Relaxed structures: GaAs0.375P0.625/GaAs on GaAs(110)

Each layer is strained to the substrate's lattice, and an alloy is one quasirandom cell.

A superlattice of the two layers (As44Ga64P20), relaxed in r2SCAN:
128
Lattice="7.9917 0 0 0 11.302 0 0 0 31.4046" pbc="T T T"
P 5.994 4.274 0.946
P 1.998 9.865 0.944
Ga 3.997 11.204 0.942
Ga 7.99 11.204 0.942
As 1.998 4.277 0.953
Ga 4.046 5.659 0.997
Ga 7.941 5.659 0.997
P 5.994 9.866 0.959
Ga 5.994 2.848 2.831
Ga 1.998 8.425 2.836
As 4.013 1.39 2.883
As 7.975 1.39 2.883
Ga 1.998 2.794 2.882
P 4.011 7.092 2.896
P 7.977 7.092 2.896
Ga 5.994 8.472 2.894
As 1.998 4.258 4.833
As 5.994 4.261 4.829
Ga 3.998 5.71 4.836
Ga 7.99 5.71 4.836
As 1.998 9.87 4.826
P 5.994 9.865 4.838
Ga 4.05 11.265 4.87
Ga 7.938 11.265 4.87
P 4.011 1.384 6.77
P 7.977 1.384 6.77
Ga 1.998 2.727 6.754
Ga 5.994 2.775 6.794
P 4.009 7.086 6.768
P 7.978 7.086 6.768
Ga 1.998 8.41 6.791
Ga 5.994 8.453 6.753
Ga 3.998 11.217 8.64
Ga 7.99 11.217 8.64
As 1.998 4.259 8.667
P 5.994 4.261 8.657
Ga 4.047 5.664 8.672
Ga 7.941 5.664 8.672
P 1.998 9.862 8.658
P 5.994 9.865 8.661
As 4.013 1.386 10.602
As 7.975 1.386 10.602
Ga 1.998 2.798 10.614
Ga 5.994 2.85 10.552
P 4.01 7.089 10.589
P 7.977 7.089 10.589
Ga 1.998 8.429 10.552
Ga 5.994 8.475 10.597
As 5.994 4.268 12.539
Ga 3.997 5.711 12.534
Ga 7.99 5.711 12.534
As 1.998 9.866 12.541
P 5.994 9.86 12.545
As 1.998 4.269 12.556
Ga 4.047 11.257 12.592
Ga 7.941 11.257 12.592
Ga 5.994 8.432 14.444
P 4.004 1.403 14.474
P 7.984 1.403 14.474
Ga 1.998 2.741 14.471
Ga 5.994 2.755 14.476
P 4.003 7.081 14.469
P 7.985 7.081 14.469
Ga 1.998 8.396 14.488
Ga -0.001 0.025 16.397
Ga 3.996 0.025 16.397
As 1.998 4.24 16.414
As 5.994 4.241 16.421
Ga 3.998 5.671 16.376
Ga 7.99 5.671 16.376
As 1.998 9.899 16.425
As 5.994 9.901 16.41
As 0.002 1.427 18.409
As 3.994 1.427 18.409
Ga 1.998 2.848 18.424
Ga 5.994 2.842 18.426
As 0.001 7.072 18.395
As 3.995 7.072 18.395
Ga 1.998 8.493 18.423
Ga 5.994 8.49 18.411
Ga 0 0.012 20.407
Ga 3.996 0.012 20.407
As 1.998 4.255 20.419
As 5.994 4.253 20.42
Ga 0 5.667 20.404
Ga 3.996 5.667 20.404
As 1.998 9.901 20.421
As 5.994 9.9 20.411
As 0 1.423 22.407
As 3.996 1.423 22.407
Ga 1.998 2.836 22.41
Ga 5.994 2.837 22.414
As -0.001 7.076 22.407
As 3.996 7.076 22.407
Ga 1.998 8.488 22.415
Ga 5.994 8.489 22.41
Ga 0 0.01 24.406
Ga 3.996 0.01 24.406
As 1.998 4.253 24.403
As 5.994 4.251 24.413
Ga 0 5.665 24.408
Ga 3.996 5.665 24.408
As 1.998 9.899 24.414
As 5.994 9.898 24.412
As 0.001 1.428 26.397
As 3.995 1.428 26.397
Ga 1.998 2.841 26.397
Ga 5.994 2.839 26.41
As 0.001 7.074 26.409
As 3.995 7.074 26.409
Ga 1.998 8.49 26.416
Ga 5.994 8.487 26.413
Ga 3.999 0.02 28.394
Ga 7.989 0.02 28.394
As 1.998 4.243 28.4
As 5.994 4.245 28.417
Ga -0.001 5.663 28.409
Ga 3.996 5.663 28.409
As 1.998 9.905 28.414
As 5.994 9.905 28.41
As 4.003 1.409 30.406
As 7.984 1.409 30.406
Ga 1.998 2.825 30.396
Ga 5.994 2.858 30.44
As 4.003 7.083 30.407
As 7.985 7.083 30.407
Ga 1.998 8.499 30.424
Ga 5.994 8.509 30.424
